Relaxed point defects in Ba3Y2O6 (I4/mmm)

Each is one defect in a periodic cell, named by the atoms that it adds and removes. Nearby atoms may have rearranged, and its site needn't be the most stable one. Unless it was free, the lattice is the bulk crystal's, which may come from another functional.

One O vacancy (Ba15O29Y10, charge +2), loosely relaxed in r2SCAN:
54
Lattice="8.748 -4.374 0 -4.374 -8.748 0 -2.187 -2.187 -10.7375" pbc="T T T"
O 0.08 -10.992 -9.102
O -4.576 -10.872 -9.091
O -2.254 -4.492 -9.116
O -2.185 -8.755 -9.002
O 2.177 -8.673 -9.007
O 4.508 -6.472 -9.048
O 4.101 -11.04 -8.808
O 0.005 -6.542 -8.844
Y -0.141 -13.101 -8.57
Y 0.013 -8.745 -8.606
Y 4.343 -8.748 -8.637
Y -4.236 -8.787 -8.534
Y -0.082 -4.356 -8.535
O 2.146 -4.309 -8.346
Ba 2.088 -6.656 -6.836
Ba 6.494 -6.678 -6.778
Ba -2.216 -6.486 -6.774
O 0.704 -13.048 -6.656
Ba -2.137 -10.822 -6.714
Ba 2.163 -10.782 -6.725
O -4.133 -8.989 -6.462
O 0.083 -8.827 -6.489
O 4.34 -8.652 -6.544
O -0.451 -4.402 -6.465
O -1.682 -11.055 -4.274
O 6.303 -6.682 -4.295
O 2.175 -6.235 -4.334
O 2.387 -10.964 -4.184
O -2.488 -6.476 -4.211
Ba 4.495 -4.41 -4.085
Ba 4.382 -8.746 -3.975
Ba 0.001 -8.797 -3.871
Ba -4.406 -8.664 -3.942
Ba -0.078 -4.432 -3.933
Y 6.539 -6.584 -2.227
Y 2.185 -6.489 -2.237
Y 2.266 -2.245 -2.208
Y 2.221 -10.932 -2.071
Y -2.259 -6.559 -2.108
O 0.032 -2.218 -2.086
O -2.178 -8.782 -1.905
O 2.171 -8.698 -1.932
O -0.036 -6.572 -1.86
O 6.559 -4.401 -1.857
O 4.354 -6.525 -1.737
O -2.19 -4.37 -1.696
O 2.175 -4.367 -1.59
O 0.048 -10.901 -1.516
O 4.354 -10.953 -1.349
Ba -0.007 -0.224 -0.171
Ba -0.016 -8.678 -0.089
Ba 4.352 -8.588 -0.101
Ba 0.009 -4.394 -0.051
Ba 4.376 -4.409 -0.055

One O vacancy (Ba15O29Y10), loosely relaxed in r2SCAN:
54
Lattice="8.748 -4.374 0 -4.374 -8.748 0 -2.187 -2.187 -10.7375" pbc="T T T"
Ba -2.19 -10.939 -10.719
O 0.014 -10.926 -8.966
O -2.198 -8.745 -8.988
O 0 -6.563 -9.037
O 2.198 -4.39 -8.982
O 2.188 -13.142 -8.928
O -4.403 -10.951 -8.902
O 4.376 -10.951 -8.943
O 2.179 -8.743 -8.934
O 4.399 -6.55 -8.906
O -2.168 -4.356 -8.928
Y -0.005 -13.103 -8.552
Y 4.373 -8.763 -8.607
Y -0.014 -8.74 -8.597
Y 0.027 -4.398 -8.56
Y -4.369 -8.754 -8.543
Ba 6.554 -6.617 -6.93
Ba -2.181 -10.921 -6.8
Ba 2.173 -10.928 -6.838
Ba -2.184 -6.555 -6.819
Ba 2.223 -6.599 -6.826
O -0.031 -8.732 -6.489
O 4.401 -8.707 -6.476
O -4.323 -8.741 -6.436
O 0 -4.42 -6.447
O 4.328 -4.287 -6.442
O -2.056 -10.897 -4.254
O 2.184 -10.725 -4.279
O -2.204 -6.709 -4.265
O 2.075 -6.601 -4.268
Ba 0.001 -8.749 -3.951
Ba 4.31 -8.807 -3.9
Ba -4.294 -8.709 -3.879
Ba 0.059 -4.461 -3.879
Ba 4.316 -4.306 -3.878
Y 2.181 -10.916 -2.17
Y -2.179 -6.579 -2.156
Y 2.183 -6.584 -2.156
Y 6.563 -6.567 -2.186
Y 2.204 -2.179 -2.146
O 4.377 -6.566 -1.861
O -2.184 -4.383 -1.899
O 6.567 -4.371 -1.931
O 0.005 -2.19 -1.873
O 4.373 -10.937 -1.762
O 2.196 -4.381 -1.807
O 0.013 -10.947 -1.725
O -2.196 -8.757 -1.693
O 2.196 -8.746 -1.693
O -0.003 -6.555 -1.738
Ba 4.388 -8.742 -0.004
Ba -0.013 -4.366 -0.012
Ba 4.399 -4.388 -0.008
Ba 8.732 -4.387 -0.017

One O vacancy (Ba15O29Y10, charge +1, atomic moments summing to 0.3 μB), relaxed in r2SCAN:
54
Lattice="8.748 -4.374 0 -4.374 -8.748 0 -2.187 -2.187 -10.7375" pbc="T T T"
Ba -6.529 -10.939 -10.733
Ba -2.195 -10.937 -10.704
Ba 2.177 -10.943 -10.706
Ba -2.182 -6.57 -10.729
Ba 2.161 -6.579 -10.712
O 2.197 -13.145 -9.108
O -0.006 -6.554 -9.132
O 4.379 -6.571 -9.122
O -2.184 -4.367 -9.1
O 4.378 -10.936 -8.998
O -4.394 -10.956 -8.876
O -2.198 -8.761 -8.901
O 2.193 -8.755 -8.912
O 0.009 -10.945 -8.71
Y -4.395 -8.742 -8.561
Y 0.004 -8.718 -8.55
Y 4.394 -8.749 -8.596
O 2.193 -4.386 -8.632
Y 0.035 -13.166 -8.525
Y -0.022 -4.405 -8.53
Ba -2.215 -10.909 -6.877
Ba 6.578 -6.594 -6.853
Ba 2.18 -11.031 -6.791
Ba 2.219 -6.653 -6.784
Ba -2.14 -6.532 -6.769
O -4.573 -8.753 -6.451
O 4.512 -8.581 -6.479
O -0.001 -8.404 -6.477
O 4.722 -4.553 -6.433
O -0.279 -4.417 -6.419
O -1.939 -10.918 -4.28
O 2.122 -10.514 -4.278
O -2.224 -6.825 -4.249
O 2.212 -6.571 -4.211
Ba -0.011 -8.721 -3.966
Ba 4.261 -8.823 -3.919
Ba -4.274 -8.69 -3.89
Ba 4.251 -4.326 -3.915
Ba 0.079 -4.506 -3.848
O 6.536 -4.381 -2.347
Y 2.153 -10.904 -2.193
Y -2.199 -6.594 -2.159
Y 6.55 -6.563 -2.199
Y 2.223 -2.183 -2.163
Y 2.198 -6.586 -2.098
O -2.193 -4.374 -2.113
O -0.016 -2.189 -2.024
O 4.344 -10.956 -1.819
O 2.171 -4.377 -1.815
O -2.173 -8.774 -1.651
O -0.008 -6.562 -1.734
O 4.405 -6.55 -1.734
O 0.013 -10.967 -1.582
O 2.19 -8.745 -1.575

One interstitial K atom (Ba15KO30Y10, charge +1), loosely relaxed in r2SCAN:
56
Lattice="8.748 -4.374 0 -4.374 -8.748 0 -2.187 -2.187 -10.7375" pbc="T T T"
Ba -2.186 -2.203 -10.716
O 2.199 -13.048 -9.17
O -4.381 -10.895 -9.126
O 2.209 -8.838 -9.099
O 4.385 -6.577 -9.108
O -0.058 -10.931 -9.039
O -2.224 -8.669 -8.955
O 0.052 -6.528 -8.999
O -2.213 -4.384 -8.98
O 2.194 -4.355 -9.021
Y -0.017 -13.165 -8.696
Y -0.008 -8.724 -8.724
Y 0.029 -4.306 -8.688
Y -4.399 -8.728 -8.487
Y 4.356 -8.737 -8.47
O 4.358 -10.921 -8.15
Ba 1.76 -10.92 -7.004
Ba -1.796 -6.526 -7.027
Ba -2.262 -10.94 -6.862
Ba 2.225 -6.506 -6.855
Ba 6.553 -6.562 -6.752
O 0.036 -8.709 -6.614
O 4.43 -4.428 -6.579
O 0.055 -4.279 -6.578
O -4.412 -9.185 -6.399
O 4.296 -8.289 -6.396
K 4.361 -10.932 -5.407
O 1.727 -10.909 -4.434
O -1.785 -6.436 -4.421
O -2.156 -11.089 -4.263
O 2.146 -6.412 -4.275
O 6.613 -6.708 -4.163
Ba -0.02 -8.704 -4.013
Ba 0.027 -4.371 -4.013
Ba 4.324 -4.299 -3.997
Ba -4.388 -9.137 -3.771
Ba 4.338 -8.319 -3.825
O 4.358 -10.867 -2.618
Y 2.165 -10.907 -2.363
Y -2.202 -6.523 -2.333
Y 2.114 -6.489 -2.164
Y 6.554 -6.562 -2.056
Y 2.239 -2.212 -2.146
O -2.244 -8.718 -1.967
O 6.634 -4.339 -1.88
O 2.219 -8.717 -1.839
O 4.344 -6.501 -1.823
O 0.012 -10.916 -1.726
O -0.036 -6.526 -1.736
O 0.015 -2.201 -1.733
O -2.263 -4.385 -1.565
O 2.155 -4.357 -1.634
Ba -0.033 -8.708 -0.073
Ba 4.282 -8.729 -0.075
Ba -0.01 -4.371 -0.041
Ba 4.413 -4.354 -0.046

One interstitial Al atom (AlBa15O30Y10, charge +3), loosely relaxed in r2SCAN:
56
Lattice="8.748 -4.374 0 -4.374 -8.748 0 -2.187 -2.187 -10.7375" pbc="T T T"
Ba 2.2 -6.639 -10.732
Ba -2.158 -2.208 -10.681
O 4.37 -10.916 -9.305
O 2.177 -4.349 -9.32
O -0.035 -10.935 -9.1
O -2.205 -8.709 -9.087
O 0.029 -6.555 -9.021
O 2.202 -8.789 -8.839
O -2.162 -4.388 -8.795
O 2.162 -13.106 -8.665
Y -0.011 -8.751 -8.665
Y -0.079 -13.145 -8.624
O -4.357 -10.84 -8.61
Y 0.068 -4.333 -8.619
Y -4.359 -8.587 -8.513
O 4.364 -6.64 -8.498
Y 4.376 -8.901 -8.444
Ba 1.773 -10.94 -6.925
Ba -1.762 -6.544 -6.945
Ba 6.577 -6.529 -6.934
Ba -2.152 -10.896 -6.784
Ba 2.123 -6.544 -6.834
O -0.26 -12.775 -6.538
O -0.089 -8.799 -6.525
O 0.169 -4.648 -6.516
O 4.416 -9.531 -6.351
O -4.308 -8.093 -6.387
Al 4.411 -11.012 -5.379
O 2.944 -11.026 -4.387
O -2.87 -6.657 -4.382
O 2.501 -6.498 -4.287
O 6.519 -6.429 -4.221
O 1.813 -2.257 -4.248
Ba 4.342 -4.465 -3.98
Ba -0.011 -8.745 -3.854
Ba 0.016 -4.315 -3.918
Ba -4.405 -9.161 -3.785
Ba 4.409 -8.397 -3.828
O 0.091 -10.97 -2.409
Y 2.323 -10.974 -2.275
Y -2.329 -6.573 -2.266
O -0.08 -6.562 -2.206
Y 2.153 -6.546 -2.201
Y 2.248 -2.239 -2.17
Y 6.547 -6.555 -2.07
O 2.161 -8.777 -1.967
O -2.235 -4.391 -2.033
O -2.183 -8.779 -1.766
O 4.356 -6.578 -1.699
O 2.227 -4.39 -1.749
O 0.009 -2.196 -1.682
O 6.621 -4.357 -1.622
O 4.381 -10.971 -1.45
Ba 0.006 -4.375 -0.066
Ba 4.335 -8.751 -0.018
Ba -0.006 -8.67 -0.026

One interstitial Al atom (AlBa15O30Y10, charge +1), loosely relaxed in r2SCAN:
56
Lattice="8.748 -4.374 0 -4.374 -8.748 0 -2.187 -2.187 -10.7375" pbc="T T T"
O 2.238 -8.865 -9.195
O 2.224 -13.052 -9.073
O -4.379 -10.913 -9.135
O 4.397 -6.601 -9.144
O -0.078 -10.975 -8.994
O 0.087 -6.573 -9.014
O -2.217 -4.426 -9.043
O 2.195 -4.405 -8.936
O -2.205 -8.66 -8.825
Y -0.01 -13.21 -8.684
Y 0.04 -8.778 -8.711
Y 4.37 -8.714 -8.681
Y 0.013 -4.345 -8.704
Y -4.385 -8.777 -8.422
O 4.358 -10.887 -7.914
Ba -2.288 -11.015 -6.864
Ba 1.574 -11.09 -6.79
Ba -1.577 -6.644 -6.81
Ba 6.571 -6.645 -6.76
Ba 2.228 -6.527 -6.842
O 0.164 -8.715 -6.59
O 4.412 -4.569 -6.557
O 0.055 -4.373 -6.588
O 4.292 -8.531 -6.49
O -4.444 -9.435 -6.425
Al 4.352 -10.316 -6.222
O -2.073 -11.067 -4.301
O 1.52 -11.003 -4.288
O 2.13 -6.476 -4.282
O -1.585 -6.42 -4.257
O 6.565 -6.855 -4.201
Ba 0.057 -4.302 -3.996
Ba -4.353 -8.749 -3.93
Ba 0.014 -8.716 -3.933
Ba 4.283 -4.395 -3.925
Ba 4.384 -8.505 -3.722
Y 2.112 -10.935 -2.276
Y -2.116 -6.491 -2.215
Y 2.132 -6.511 -2.169
Y 2.227 -2.16 -2.196
O 4.373 -10.858 -2.11
Y 6.6 -6.558 -2.112
O -2.187 -8.689 -1.973
O 2.192 -8.726 -1.861
O 6.591 -4.361 -1.914
O 4.355 -6.543 -1.84
O 0.043 -2.156 -1.764
O 2.173 -4.343 -1.733
O -0.009 -10.905 -1.583
O 0.014 -6.535 -1.561
O -2.204 -4.346 -1.456
Ba 4.259 -8.807 -0.079
Ba -4.328 -8.689 -0.084
Ba 4.38 -4.379 -0.066
Ba -0.016 -8.722 -0.013
Ba 0.084 -4.363 -0.025

One interstitial Al atom (AlBa15O30Y10, charge +2, atomic moments summing to 0.5 μB), loosely relaxed in r2SCAN:
56
Lattice="8.748 -4.374 0 -4.374 -8.748 0 -2.187 -2.187 -10.7375" pbc="T T T"
Ba -2.16 -2.204 -10.67
O 4.361 -10.928 -9.331
O 2.178 -4.366 -9.301
O -0.05 -10.974 -9.005
O 0.033 -6.528 -8.981
O -2.242 -8.702 -8.944
O 2.22 -8.796 -8.818
O -2.155 -4.388 -8.803
O 2.138 -13.127 -8.682
Y -0.014 -8.753 -8.748
Y -0.094 -13.174 -8.601
O -4.373 -10.829 -8.626
Y 0.076 -4.32 -8.618
Y 4.387 -8.924 -8.459
Y -4.396 -8.574 -8.498
O 4.373 -6.67 -8.49
Ba 1.741 -10.92 -6.917
Ba -1.753 -6.578 -6.95
Ba 6.586 -6.543 -6.913
Ba -2.133 -10.886 -6.823
Ba 2.098 -6.566 -6.839
O -0.052 -8.782 -6.528
O 0.149 -4.617 -6.511
O 4.122 -4.066 -6.509
O 4.412 -9.53 -6.355
O -4.341 -8.087 -6.369
Al 4.399 -11 -5.384
O 2.94 -11.014 -4.393
O -2.885 -6.649 -4.396
O -2.538 -10.948 -4.267
O 2.457 -6.536 -4.289
O 6.55 -6.43 -4.234
Ba 4.295 -4.505 -3.956
Ba 0.026 -8.722 -3.86
Ba 0.081 -4.318 -3.918
Ba -4.39 -9.139 -3.777
Ba 4.376 -8.38 -3.827
O 0.101 -10.97 -2.402
Y 2.324 -10.988 -2.277
Y -2.343 -6.561 -2.276
O -0.099 -6.553 -2.216
Y 2.268 -2.208 -2.183
Y 6.58 -6.565 -2.078
Y 2.15 -6.549 -2.127
O 2.176 -8.803 -2.016
O -2.221 -4.39 -2.038
O -2.177 -8.752 -1.788
O 4.397 -6.568 -1.779
O 2.23 -4.356 -1.844
O 0.038 -2.193 -1.677
O 6.621 -4.37 -1.614
O 4.375 -10.968 -1.442
Ba 0.03 -4.41 -0.066
Ba 4.293 -8.715 -0.02
Ba 0.039 -8.637 -0.026
Ba 4.342 -4.493 -0.006

One interstitial P atom (Ba15O30PY10, charge -3), loosely relaxed in r2SCAN:
56
Lattice="8.748 -4.374 0 -4.374 -8.748 0 -2.187 -2.187 -10.7375" pbc="T T T"
P 2.23 -8.754 -10.735
Ba 2.213 -5.987 -10.734
O -4.341 -10.94 -9.122
O -2.072 -8.765 -9.057
O -2.2 -4.386 -9.102
O 0.184 -10.984 -8.888
O 4.336 -11.011 -8.906
O 4.3 -6.543 -8.888
O 0.12 -6.513 -8.831
O 2.209 -4.209 -8.772
O 2.238 -13.291 -8.716
Y -4.258 -8.819 -8.559
Y 4.217 -8.76 -8.559
Y 0.279 -8.748 -8.553
Y -0.034 -4.318 -8.558
Y 0.027 -13.148 -8.443
O 2.258 -8.716 -7.47
Ba 2.28 -11.165 -6.852
Ba -2.115 -6.617 -6.871
Ba -2.11 -10.813 -6.817
Ba 6.578 -6.71 -6.722
Ba 2.159 -6.314 -6.662
O -4.14 -8.769 -6.475
O -0.483 -8.831 -6.479
O 5.042 -8.803 -6.502
O -0.125 -4.292 -6.476
O 4.315 -4.325 -6.378
O 2.334 -10.998 -4.365
O -2.361 -10.975 -4.268
O -2.001 -6.661 -4.269
O 7.11 -6.507 -4.261
O 1.589 -6.532 -4.236
Ba 4.468 -9.017 -4.081
Ba 0.042 -8.619 -4.019
Ba -4.384 -8.893 -3.922
Ba -0.012 -4.349 -3.874
Ba 4.34 -4.172 -3.892
O 4.366 -6.617 -3.263
Y 2.228 -10.936 -2.299
Y -2.089 -6.646 -2.186
Y 2.408 -6.575 -2.179
Y 6.345 -6.593 -2.184
Y 2.137 -2.148 -2.186
O 4.419 -11.125 -1.962
O 0.017 -10.795 -2.034
O -2.239 -4.453 -1.915
O 6.444 -4.352 -1.873
O 2.325 -8.791 -1.838
O 2.292 -4.328 -1.811
O -0.048 -2.197 -1.69
O -2.155 -8.776 -1.642
O 0.076 -6.58 -1.642
Ba 4.402 -9.345 -0.008
Ba 0.139 -8.662 -0.006
Ba 8.671 -4.484 -0.001
Ba 0.025 -4.39 -0.006

One interstitial P atom (Ba15O30PY10, charge -1), loosely relaxed in r2SCAN:
56
Lattice="8.748 -4.374 0 -4.374 -8.748 0 -2.187 -2.187 -10.7375" pbc="T T T"
Ba 2.17 -11.051 -10.732
O 2.144 -8.803 -9.388
O -0.003 -11.003 -9.22
O 4.353 -10.972 -9.109
O -2.196 -4.389 -9.146
O -4.353 -10.943 -9.027
Y 4.338 -8.751 -8.956
O 4.341 -6.574 -8.95
O 2.139 -4.421 -9.007
O 2.177 -13.145 -8.921
O -2.156 -8.796 -8.933
O -0.027 -6.614 -8.852
Y 0.031 -8.835 -8.659
Y -0.046 -13.158 -8.626
Y -4.35 -8.765 -8.607
Y -0.047 -4.386 -8.626
Ba -2.169 -10.951 -6.852
Ba 2.074 -11.095 -6.759
Ba -2.148 -6.648 -6.839
Ba 6.597 -6.637 -6.805
Ba 2.105 -6.513 -6.803
O 0.076 -9.055 -6.554
O 4.195 -4.102 -6.553
O -4.252 -8.649 -6.523
O -0.172 -4.276 -6.535
P 4.226 -8.79 -6.33
O 4.339 -7.246 -5.638
O 2.059 -11.517 -4.257
O -2.368 -10.972 -4.317
O -1.897 -6.784 -4.26
O 1.629 -6.431 -4.268
O 6.884 -6.31 -4.212
Ba 4.428 -4.628 -4.078
Ba -4.336 -8.795 -3.995
Ba 0.012 -8.761 -4.001
Ba -0.044 -4.352 -3.989
Ba 4.43 -8.826 -3.486
Y 2.137 -11.097 -2.209
Y -2.111 -6.662 -2.172
Y 2.101 -6.583 -2.227
Y 2.177 -2.251 -2.223
O 4.354 -6.594 -2.051
Y 6.63 -6.542 -2.139
O 2.169 -8.837 -2.04
O -2.148 -4.414 -1.876
O -0.017 -10.997 -1.808
O 4.39 -11.017 -1.836
O -2.164 -8.821 -1.782
O 2.155 -4.427 -1.742
O 0.03 -2.215 -1.671
O -0.003 -6.639 -1.552
O 6.545 -4.438 -1.499
Ba 4.295 -4.374 -0.052
Ba -4.323 -8.755 -0.02
Ba -0.016 -8.83 -0.035
Ba 0.022 -4.424 -0.016

One interstitial P atom (Ba15O30PY10, charge +1), loosely relaxed in r2SCAN:
56
Lattice="8.748 -4.374 0 -4.374 -8.748 0 -2.187 -2.187 -10.7375" pbc="T T T"
Ba 2.213 -15.233 -10.709
Ba 2.013 -10.909 -10.694
Ba -2.238 -10.834 -10.704
Ba 2.16 -6.556 -10.682
Ba -1.98 -6.547 -10.588
O 4.386 -10.882 -9.517
O 2.188 -4.309 -9.228
O 2.164 -8.743 -9.076
O 2.137 -13.077 -8.964
O -0.048 -10.882 -8.977
O 0.06 -6.516 -8.869
O -4.387 -10.835 -8.791
O -2.164 -8.66 -8.832
O 4.37 -6.566 -8.777
Y -0.091 -13.069 -8.585
Y 4.335 -8.812 -8.604
Y -4.354 -8.596 -8.646
O -2.153 -4.309 -8.614
Y 0.03 -8.712 -8.471
Y 0.098 -4.329 -8.485
Ba 6.561 -6.366 -7.097
Ba 2.076 -10.984 -6.761
Ba -2.147 -10.886 -6.764
Ba 2.246 -6.586 -6.774
Ba -2.294 -6.428 -6.69
O 4.096 -9.233 -6.552
O -4.432 -8.372 -6.556
O 0.707 -4.396 -6.488
O 4.262 -4.256 -6.473
O 0.246 -8.85 -6.39
P 6.385 -7.801 -4.526
O -2.115 -7.098 -4.269
O 2.052 -11.146 -4.155
O -2.184 -10.924 -4.157
O 2.157 -6.604 -4.165
O 7.274 -6.423 -4.204
Ba 3.759 -8.881 -3.977
Ba -4.337 -8.614 -4.014
Ba 0.409 -4.406 -4.005
Ba -0.096 -8.798 -3.884
Ba 4.302 -4.284 -3.902
O -2.229 -4.245 -3.056
Y -2.195 -6.511 -2.272
Y 2.1 -10.968 -2.055
Y 2.175 -6.541 -2.065
Y 6.598 -6.476 -2.038
Y 2.142 -2.118 -2.045
O -0.066 -10.914 -1.774
O 4.37 -10.804 -1.834
O 2.048 -8.737 -1.762
O 2.252 -4.34 -1.769
O 4.421 -6.619 -1.73
O -0.064 -6.37 -1.696
O -2.247 -8.655 -1.644
O 6.573 -4.384 -1.626
O -0.069 -2.234 -1.404

One interstitial P atom (Ba15O30PY10, charge +3), loosely relaxed in r2SCAN:
56
Lattice="8.748 -4.374 0 -4.374 -8.748 0 -2.187 -2.187 -10.7375" pbc="T T T"
Ba 2.179 -15.27 -10.685
O 4.416 -10.922 -9.367
O 0.031 -10.963 -9.067
O -2.14 -8.681 -9.113
O 0.093 -6.541 -9.075
O 2.247 -4.364 -9.074
O -2.112 -4.37 -8.927
O 2.268 -13.128 -8.696
Y 0.085 -8.788 -8.729
O 2.296 -8.8 -8.746
Y 0.008 -13.155 -8.576
Y 0.116 -4.277 -8.638
O -4.293 -10.796 -8.532
Y 4.454 -8.928 -8.49
Y -4.271 -8.567 -8.533
O 4.457 -6.68 -8.471
Ba -1.563 -6.566 -7.047
Ba 6.625 -6.578 -6.886
Ba 2.199 -6.465 -6.868
Ba -2.068 -10.938 -6.783
Ba 1.794 -10.935 -6.734
O -0.054 -8.79 -6.599
O 0.152 -4.548 -6.524
O 4.188 -4.122 -6.507
O 4.788 -9.694 -6.351
O -3.996 -7.894 -6.382
P 4.643 -10.993 -5.412
O -2.735 -6.661 -4.564
O 2.542 -6.636 -4.334
O 1.469 -10.967 -4.223
O -2.425 -10.742 -4.195
O 6.559 -6.408 -4.203
Ba -0.069 -8.867 -3.958
Ba 4.321 -4.416 -3.946
Ba 0.016 -4.228 -3.916
Ba -4.519 -9.035 -3.668
Ba 4.293 -8.508 -3.716
Y -2.305 -6.578 -2.306
O -0.104 -6.531 -2.34
Y 2.11 -6.548 -2.26
Y 2.076 -10.944 -2.197
Y 6.496 -6.568 -2.054
Y 2.192 -2.167 -2.085
O -2.232 -4.411 -2.045
O 2.108 -8.736 -1.869
O 2.153 -4.37 -1.894
O 4.305 -10.926 -1.783
O 4.315 -6.605 -1.653
O -0.034 -2.161 -1.687
O -0.054 -10.931 -1.583
O -2.249 -8.691 -1.623
O 6.576 -4.376 -1.608
Ba 0.053 -4.357 -0.089
Ba 4.331 -8.796 -0.015
Ba 0.033 -8.739 -0.018
Ba 4.361 -4.386 -0.016

One interstitial P atom (Ba15O30PY10, charge +5), loosely relaxed in r2SCAN:
56
Lattice="8.748 -4.374 0 -4.374 -8.748 0 -2.187 -2.187 -10.7375" pbc="T T T"
Ba 2.152 -10.931 -10.735
Ba 2.182 -6.644 -10.722
Ba -2.14 -2.204 -10.656
O 4.378 -10.908 -9.27
O 2.177 -4.341 -9.324
O -0.026 -10.935 -9.081
O -2.22 -8.686 -9.054
O 0.024 -6.537 -9.002
O 2.209 -8.8 -8.773
Y -0.015 -8.741 -8.659
O -2.179 -4.38 -8.714
Y -0.079 -13.166 -8.638
O 2.187 -13.085 -8.62
O -4.358 -10.795 -8.59
Y 0.073 -4.298 -8.621
Y -4.351 -8.564 -8.501
O 4.371 -6.667 -8.495
Y 4.367 -8.902 -8.441
Ba 1.689 -10.937 -6.958
Ba -1.694 -6.521 -6.98
Ba 6.581 -6.517 -6.919
Ba -2.134 -10.954 -6.776
Ba 2.114 -6.493 -6.822
O 4.119 -4.07 -6.551
O -0.114 -8.786 -6.519
O 0.169 -4.61 -6.519
O -4.346 -7.859 -6.263
O 4.392 -9.71 -6.241
P 4.393 -10.98 -5.363
O 3.131 -10.985 -4.472
O -3.094 -6.611 -4.47
O 2.474 -6.513 -4.265
O 6.526 -6.402 -4.187
O 1.831 -2.221 -4.225
Ba 4.302 -4.49 -3.971
Ba 0.073 -4.274 -3.915
Ba 0.023 -8.747 -3.844
Ba 4.418 -8.308 -3.756
Ba -4.382 -9.2 -3.687
O 0.141 -10.981 -2.456
Y -2.324 -6.557 -2.25
Y 2.338 -10.98 -2.238
O -0.099 -6.55 -2.211
Y 2.138 -6.541 -2.178
Y 2.296 -2.231 -2.152
O 2.188 -8.796 -1.972
Y 6.559 -6.54 -2.033
O -2.229 -4.392 -2.039
O -2.16 -8.748 -1.81
O 2.228 -4.385 -1.751
O 4.359 -6.583 -1.681
O 0.033 -2.175 -1.651
O 6.633 -4.337 -1.587
O 4.4 -10.967 -1.463
Ba 0.016 -4.348 -0.065
Ba 0.012 -8.665 -0.004

One interstitial P atom (Ba15O30PY10, charge -2, atomic moments summing to 0.6 μB), loosely relaxed in r2SCAN:
56
Lattice="8.748 -4.374 0 -4.374 -8.748 0 -2.187 -2.187 -10.7375" pbc="T T T"
Ba 2.2 -10.889 -10.731
Ba -2.27 -6.596 -10.714
O -4.367 -10.966 -9.321
O 4.41 -6.549 -9.263
O 0.019 -10.955 -9.055
O -2.157 -8.762 -9.056
O 2.186 -8.712 -8.981
O 2.194 -4.376 -8.972
O -0.006 -6.534 -8.932
O -2.209 -4.362 -8.782
Y 0.03 -13.157 -8.654
O 4.376 -10.937 -8.676
O 2.224 -13.141 -8.592
Y -4.328 -8.84 -8.59
Y 0.005 -8.739 -8.617
Y -0.001 -4.339 -8.625
Y 4.345 -8.668 -8.53
Ba 6.592 -6.568 -6.897
Ba -2.065 -11.054 -6.835
Ba 2.103 -10.918 -6.818
Ba -2.099 -6.624 -6.812
Ba 2.113 -6.406 -6.844
O -4.143 -9.471 -6.606
O 4.229 -7.971 -6.573
O -0.082 -8.792 -6.529
O 4.22 -4.461 -6.54
O 0.129 -4.227 -6.526
P 4.367 -10.929 -4.572
O 1.444 -10.941 -4.364
O -1.472 -6.469 -4.353
O 6.6 -6.645 -4.247
O 2.079 -6.37 -4.202
O 2.268 -2.43 -4.195
Ba -4.289 -9.454 -4.087
Ba 4.285 -8.033 -4.077
Ba -0.015 -8.73 -3.913
Ba 0.028 -4.446 -3.939
Ba 4.361 -4.259 -3.936
Y 2.395 -10.922 -2.384
Y -2.384 -6.543 -2.359
O -2.233 -8.757 -2.057
Y 6.56 -6.563 -2.124
Y 2.102 -6.51 -2.087
Y 2.256 -2.227 -2.09
O 6.619 -4.361 -1.98
O 2.239 -8.72 -1.906
O 0.062 -10.943 -1.691
O -0.081 -6.546 -1.674
O 4.359 -6.486 -1.716
O -2.238 -4.378 -1.718
O 0.008 -2.253 -1.673
O 2.148 -4.372 -1.555
O 4.368 -10.923 -1.23
Ba 0.035 -8.752 -0.084
Ba 0.004 -0.054 -0.077
Ba 4.417 -4.334 -0.036

One interstitial P atom (Ba15O30PY10, atomic moments summing to 0.5 μB), relaxed in r2SCAN:
56
Lattice="8.748 -4.374 0 -4.374 -8.748 0 -2.187 -2.187 -10.7375" pbc="T T T"
Ba 2.15 -11.062 -10.728
O 2.152 -8.799 -9.386
O -0.002 -11.006 -9.185
O 4.353 -10.968 -9.147
O -2.221 -4.39 -9.075
O -4.365 -10.935 -9.014
Y 4.33 -8.754 -9.035
O 2.128 -4.419 -9
O 2.167 -13.154 -8.903
O -2.142 -8.785 -8.888
O 4.319 -6.592 -8.859
O -0.017 -6.61 -8.814
Y 0.05 -8.841 -8.655
Y -0.059 -13.17 -8.631
Y -4.345 -8.752 -8.633
Y -0.059 -4.375 -8.627
Ba -2.19 -10.96 -6.853
Ba -2.099 -6.719 -6.858
Ba 2.028 -11.161 -6.766
Ba 2.09 -6.451 -6.841
Ba 6.653 -6.532 -6.844
O 0.155 -9.015 -6.549
O -4.307 -8.684 -6.544
O -0.13 -4.257 -6.535
O 4.218 -4.157 -6.543
P 4.253 -8.923 -6.366
O 4.353 -7.459 -5.713
O -2.364 -10.948 -4.313
O -1.903 -6.784 -4.277
O 1.703 -6.426 -4.286
O 2.055 -11.454 -4.244
O 6.834 -6.269 -4.248
Ba -4.34 -8.775 -4.007
Ba 0.021 -8.769 -3.992
Ba 4.395 -4.54 -4.02
Ba -0.031 -4.361 -3.992
Ba 4.417 -8.84 -3.458
Y 2.135 -11.089 -2.185
Y -2.106 -6.656 -2.184
Y 2.108 -6.577 -2.226
Y 6.619 -6.53 -2.173
Y 2.162 -2.229 -2.216
O 4.354 -6.59 -2.055
O 2.174 -8.833 -2.014
O -2.159 -4.403 -1.901
O -0.026 -10.993 -1.814
O 4.392 -11.014 -1.827
O -2.168 -8.807 -1.761
O 2.154 -4.414 -1.753
O 0.013 -2.208 -1.655
O -0.002 -6.63 -1.56
O 6.532 -4.438 -1.469
Ba 4.27 -4.362 -0.057
Ba -0.013 -8.822 -0.032
Ba -4.315 -8.748 -0.031
Ba 0.029 -4.425 -0.03
